Relaxed structures: P42/mnm MgSb2O6(100) on P4/nmm LaOF(001)

2 cells of MgSb2O6(100) on 5 of LaOF(001), with [001] along [120]; the film is strained by −1.9% and −2.4% in the plane and +2.5% along its normal. The learned potential PET-MAD placed the film on the substrate, for up to three pairs of terminations. DFT then relaxed up to 6 Å on each side of the interface, with the rest of the substrate held and the rest of the film rigid, and the same atoms of each slab alone.

The interface (40 F, 40 La, 16 Mg, 136 O and 32 Sb atoms), relaxed in r2SCAN+rVV10:
264
Lattice="4.0587 8.1174 0 -8.1174 4.0587 0 0 0 56" pbc="T T F"
F -8.092 4.056 6.886
F -4.033 4.056 6.886
F 0.025 4.056 6.886
F -4.033 8.115 6.886
F 0.025 8.115 6.886
La -0.001 2.022 8.242
La -4.06 6.081 8.242
La -0.001 6.081 8.242
La -4.06 10.14 8.242
La -0.001 10.14 8.242
O -2.03 2.029 9.397
O -6.089 6.087 9.397
O -2.03 6.087 9.397
O 2.029 6.087 9.397
O -2.03 10.146 9.397
O -0.001 0.001 9.637
O -4.059 4.059 9.637
O -0.001 4.06 9.637
O -4.059 8.118 9.637
O -0.001 8.118 9.637
La -6.094 4.058 10.776
La -2.035 4.058 10.776
La 2.024 4.058 10.776
La -2.035 8.117 10.776
La 2.024 8.117 10.776
F 0 0 12.437
F -2.029 2.029 12.437
F -4.059 4.059 12.437
F 0 4.059 12.437
F -6.088 6.088 12.437
F -2.029 6.088 12.437
F 2.029 6.088 12.437
F -4.059 8.117 12.437
F 0 8.117 12.437
F -2.029 10.147 12.437
La -4.059 2.029 14.081
La 0 2.029 14.081
La -4.059 6.088 14.081
La 0 6.088 14.081
La -4.059 10.147 14.081
O 0 0 15.336
O -2.029 2.029 15.336
O -4.059 4.059 15.336
O 0 4.059 15.336
O -6.088 6.088 15.336
O -2.029 6.088 15.336
O 2.029 6.088 15.336
O -4.059 8.117 15.336
O 0 8.117 15.336
O -2.029 10.147 15.336
La -6.088 4.059 16.59
La -2.029 4.059 16.59
La 2.029 4.059 16.59
La -2.029 8.117 16.59
La 2.029 8.117 16.59
F 0 0 18.234
F -2.029 2.029 18.234
F -4.059 4.059 18.234
F 0 4.059 18.234
F -6.088 6.088 18.234
F -2.029 6.088 18.234
F 2.029 6.088 18.234
F -4.059 8.117 18.234
F 0 8.117 18.234
F -2.029 10.147 18.234
La -4.059 2.029 19.878
La 0 2.029 19.878
La -4.059 6.088 19.878
La 0 6.088 19.878
La -4.059 10.147 19.878
O 0 0 21.133
O -2.029 2.029 21.133
O -4.059 4.059 21.133
O 0 4.059 21.133
O -6.088 6.088 21.133
O -2.029 6.088 21.133
O 2.029 6.088 21.133
O -4.059 8.117 21.133
O 0 8.117 21.133
O -2.029 10.147 21.133
La -6.088 4.059 22.387
La -2.029 4.059 22.387
La 2.029 4.059 22.387
La -2.029 8.117 22.387
La 2.029 8.117 22.387
F 0 0 24.032
F -2.029 2.029 24.032
F -4.059 4.059 24.032
F 0 4.059 24.032
F -6.088 6.088 24.032
F -2.029 6.088 24.032
F 2.029 6.088 24.032
F -4.059 8.117 24.032
F 0 8.117 24.032
F -2.029 10.147 24.032
La -0.017 2.037 25.625
La -4.057 2.038 25.692
La -4.029 6.102 25.678
La 0.016 6.088 25.706
La -4.078 10.109 25.696
O -6.094 6.098 26.813
O -0.024 0.011 26.862
O 0.023 8.119 26.913
O -2.027 10.153 26.928
O -2.03 2.081 26.951
O -0.052 4.037 26.97
O -4.005 4.081 26.986
O 2.017 6.046 26.978
O -2.007 6.058 26.973
O -4.051 8.096 26.964
La -6.101 4.122 28.102
La 2.083 8.13 28.139
La 1.963 3.936 28.231
La -1.995 4.066 28.198
La -2.019 8.139 28.188
F -6.449 6.017 29.656
F 0.21 9.217 29.707
F -0.998 6.638 29.774
F -3.727 11.447 29.826
F -5.032 9.067 30.017
O -1.395 1.735 30.127
O -3.806 6.681 30.131
O 0.179 4.43 30.172
O -5.163 3.659 30.307
O 1.642 7.096 30.383
O -2.373 9.146 30.422
Mg -5.21 5.512 31.159
Sb 0.205 6.043 31.248
Mg -1.006 3.296 31.346
Sb -3.839 8.156 31.333
Sb 1.469 8.879 31.295
Sb -2.463 10.899 31.328
O -1.36 5.209 32.133
O 0.004 7.851 32.132
O -2.756 2.516 32.163
O -6.783 4.529 32.189
O -5.392 7.287 32.189
O -3.952 9.938 32.22
O 2.728 8.318 32.741
O -4.027 4.877 32.799
O 1.355 5.481 32.751
O -2.682 7.535 32.794
O -1.305 10.301 32.806
O 0.065 2.814 32.857
Sb 0.196 1.029 33.691
Sb -3.878 3.097 33.681
Sb 1.583 3.764 33.7
Sb -2.498 5.796 33.66
Mg 2.887 6.484 33.652
Mg -1.138 8.487 33.696
O -2.36 4.028 34.537
O -6.418 6.049 34.561
O -0.991 6.668 34.579
O -5.053 8.735 34.593
O 0.402 9.47 34.583
O -3.685 11.481 34.596
O -0.992 1.611 35.162
O -5.058 3.651 35.163
O 0.397 4.381 35.159
O -3.667 6.416 35.151
O 1.693 7.075 35.188
O -2.351 9.099 35.207
Mg -1.15 3.422 36.065
Mg -5.208 5.451 36.065
Sb 0.198 6.114 36.063
Sb -3.861 8.143 36.063
Sb 1.564 8.847 36.066
Sb -2.494 10.876 36.066
O 0.073 7.882 36.947
O -3.986 9.911 36.947
O -2.672 2.454 36.985
O -6.731 4.484 36.985
O -1.288 5.22 36.982
O -5.347 7.249 36.982
O 1.386 5.498 37.53
O -2.673 7.527 37.53
O 2.772 8.263 37.529
O -1.287 10.292 37.529
O 0.074 2.808 37.567
O -3.985 4.838 37.567
Sb 1.565 3.773 38.448
Sb -2.494 5.803 38.448
Mg 2.909 6.465 38.449
Mg -1.15 8.495 38.449
Sb 0.197 1.041 38.451
Sb -3.862 3.07 38.451
O -2.371 4.035 39.33
O -6.429 6.064 39.33
O -1.009 6.697 39.367
O -5.067 8.727 39.367
O 0.373 9.463 39.371
O -3.686 11.492 39.371
O -1.011 1.625 39.911
O -5.07 3.655 39.911
O 0.376 4.389 39.912
O -3.683 6.418 39.912
O 1.689 7.079 39.95
O -2.37 9.108 39.95
Mg -1.15 3.422 40.832
Mg -5.208 5.451 40.832
Sb 0.198 6.114 40.83
Sb -3.861 8.143 40.83
Sb 1.564 8.847 40.833
Sb -2.494 10.876 40.833
O -1.288 5.22 41.749
O -5.347 7.249 41.749
O 0.073 7.882 41.713
O -3.986 9.911 41.713
O -2.672 2.454 41.751
O -6.731 4.484 41.751
O 0.074 2.808 42.334
O -3.985 4.838 42.334
O 1.386 5.498 42.296
O -2.673 7.527 42.296
O 2.772 8.263 42.295
O -1.287 10.292 42.295
Sb 0.197 1.041 43.217
Sb -3.862 3.07 43.217
Sb 1.565 3.773 43.214
Sb -2.494 5.803 43.214
Mg 2.909 6.465 43.215
Mg -1.15 8.495 43.215
O -2.351 4.023 44.073
O -6.41 6.052 44.073
O -0.985 6.687 44.114
O -5.044 8.716 44.114
O 0.394 9.449 44.116
O -3.665 11.478 44.116
O -0.983 1.603 44.719
O -5.042 3.632 44.719
O 0.406 4.379 44.718
O -3.653 6.409 44.718
O 1.701 7.07 44.758
O -2.358 9.099 44.758
Mg -1.127 3.411 45.586
Mg -5.186 5.44 45.586
Sb 0.185 6.128 45.612
Sb -3.874 8.157 45.612
Sb 1.545 8.849 45.614
Sb -2.514 10.878 45.614
O -2.725 2.516 46.442
O -6.784 4.545 46.442
O -1.371 5.227 46.44
O -5.429 7.257 46.44
O -0.004 7.922 46.474
O -4.062 9.952 46.474
O 1.244 5.543 47.167
O -2.814 7.573 47.167
O 2.65 8.354 47.166
O -1.408 10.384 47.166
O -0.047 2.874 47.294
O -4.106 4.903 47.294
Sb 0.267 1 47.99
Sb -3.792 3.029 47.99
Sb 1.643 3.747 47.99
Sb -2.415 5.776 47.99
Mg 2.922 6.461 48.114
Mg -1.136 8.49 48.114
O -2.42 4.059 48.96
O -6.479 6.088 48.96
O -1.316 6.776 49.097
O -5.374 8.805 49.097
O 0.123 9.668 49.099
O -3.936 11.697 49.099

The strained slab of P42/mnm MgSb2O6(100) alone (16 Mg, 96 O and 32 Sb atoms), relaxed in r2SCAN+rVV10:
144
Lattice="4.0587 8.1174 0 -8.1174 4.0587 0 0 0 32" pbc="T T F"
O -1.316 1.69 6.553
O -5.375 3.719 6.553
O 0.136 4.594 6.553
O -3.923 6.623 6.553
O 1.668 7.086 6.718
O -2.391 9.116 6.718
Mg -1.132 3.413 7.53
Mg -5.191 5.442 7.53
Sb 0.278 6.068 7.66
Sb -3.78 8.097 7.66
Sb 1.649 8.809 7.661
Sb -2.409 10.838 7.661
O -0.04 7.94 8.354
O -4.098 9.969 8.354
O -2.808 2.483 8.491
O -6.867 4.513 8.491
O -1.395 5.311 8.49
O -5.453 7.341 8.49
O 0.011 2.841 9.173
O -4.048 4.87 9.173
O 1.336 5.549 9.207
O -2.723 7.578 9.207
O 2.699 8.274 9.207
O -1.36 10.303 9.207
Sb 0.193 1.049 10.034
Sb -3.866 3.078 10.034
Sb 1.553 3.77 10.033
Sb -2.505 5.8 10.033
Mg 2.937 6.452 10.052
Mg -1.121 8.481 10.052
O -2.35 4.022 10.885
O -6.409 6.051 10.885
O -0.98 6.673 10.933
O -5.038 8.702 10.933
O 0.41 9.452 10.936
O -3.648 11.481 10.936
O -0.98 1.609 11.529
O -5.038 3.638 11.529
O 0.403 4.373 11.528
O -3.655 6.402 11.528
O 1.715 7.063 11.571
O -2.343 9.092 11.571
Mg -1.143 3.418 12.425
Mg -5.202 5.448 12.425
Sb 0.204 6.11 12.423
Sb -3.854 8.14 12.423
Sb 1.571 8.843 12.426
Sb -2.488 10.872 12.426
O -2.666 2.45 13.345
O -6.724 4.48 13.345
O -1.282 5.216 13.342
O -5.341 7.246 13.342
O 0.08 7.878 13.306
O -3.979 9.907 13.306
O 0.08 2.804 13.927
O -3.978 4.834 13.927
O 1.392 5.494 13.89
O -2.666 7.524 13.89
O 2.779 8.259 13.889
O -1.28 10.289 13.889
Sb 0.203 1.037 14.811
Sb -3.855 3.067 14.811
Sb 1.571 3.77 14.808
Sb -2.487 5.799 14.808
Mg 2.916 6.462 14.809
Mg -1.143 8.491 14.809
O -2.364 4.031 15.69
O -6.423 6.06 15.69
O -1.002 6.694 15.727
O -5.061 8.723 15.727
O 0.38 9.46 15.731
O -3.679 11.489 15.731
O -1.005 1.622 16.271
O -5.063 3.651 16.271
O 0.382 4.385 16.272
O -3.676 6.414 16.272
O 1.695 7.075 16.31
O -2.363 9.104 16.31
Mg -1.143 3.418 17.192
Mg -5.202 5.448 17.192
Sb 0.204 6.11 17.19
Sb -3.854 8.14 17.19
Sb 1.571 8.843 17.193
Sb -2.488 10.872 17.193
O -2.666 2.45 18.111
O -6.724 4.48 18.111
O -1.282 5.216 18.109
O -5.341 7.246 18.109
O 0.08 7.878 18.073
O -3.979 9.907 18.073
O 0.08 2.804 18.694
O -3.978 4.834 18.694
O 1.392 5.494 18.656
O -2.666 7.524 18.656
O 2.779 8.259 18.655
O -1.28 10.289 18.655
Sb 0.203 1.037 19.577
Sb -3.855 3.067 19.577
Sb 1.571 3.77 19.574
Sb -2.487 5.799 19.574
Mg 2.916 6.462 19.575
Mg -1.143 8.491 19.575
O -2.345 4.019 20.433
O -6.403 6.049 20.433
O -0.978 6.683 20.474
O -5.037 8.713 20.474
O 0.401 9.445 20.476
O -3.658 11.474 20.476
O -0.977 1.599 21.079
O -5.035 3.629 21.079
O 0.413 4.376 21.078
O -3.646 6.405 21.078
O 1.707 7.066 21.118
O -2.351 9.096 21.118
Mg -1.121 3.407 21.946
Mg -5.18 5.436 21.946
Sb 0.191 6.124 21.972
Sb -3.867 8.153 21.972
Sb 1.551 8.845 21.974
Sb -2.507 10.874 21.974
O -2.719 2.512 22.802
O -6.777 4.542 22.802
O -1.364 5.224 22.8
O -5.423 7.253 22.8
O 0.003 7.919 22.834
O -4.056 9.948 22.834
O 1.251 5.54 23.527
O -2.808 7.569 23.527
O 2.657 8.351 23.526
O -1.402 10.38 23.526
O -0.041 2.87 23.654
O -4.099 4.9 23.654
Sb 0.273 0.996 24.35
Sb -3.785 3.025 24.35
Sb 1.65 3.743 24.35
Sb -2.409 5.772 24.35
Mg 2.929 6.457 24.474
Mg -1.13 8.486 24.474
O -2.413 4.055 25.32
O -6.472 6.084 25.32
O -1.309 6.772 25.457
O -5.368 8.802 25.457
O 0.129 9.664 25.459
O -3.929 11.693 25.459
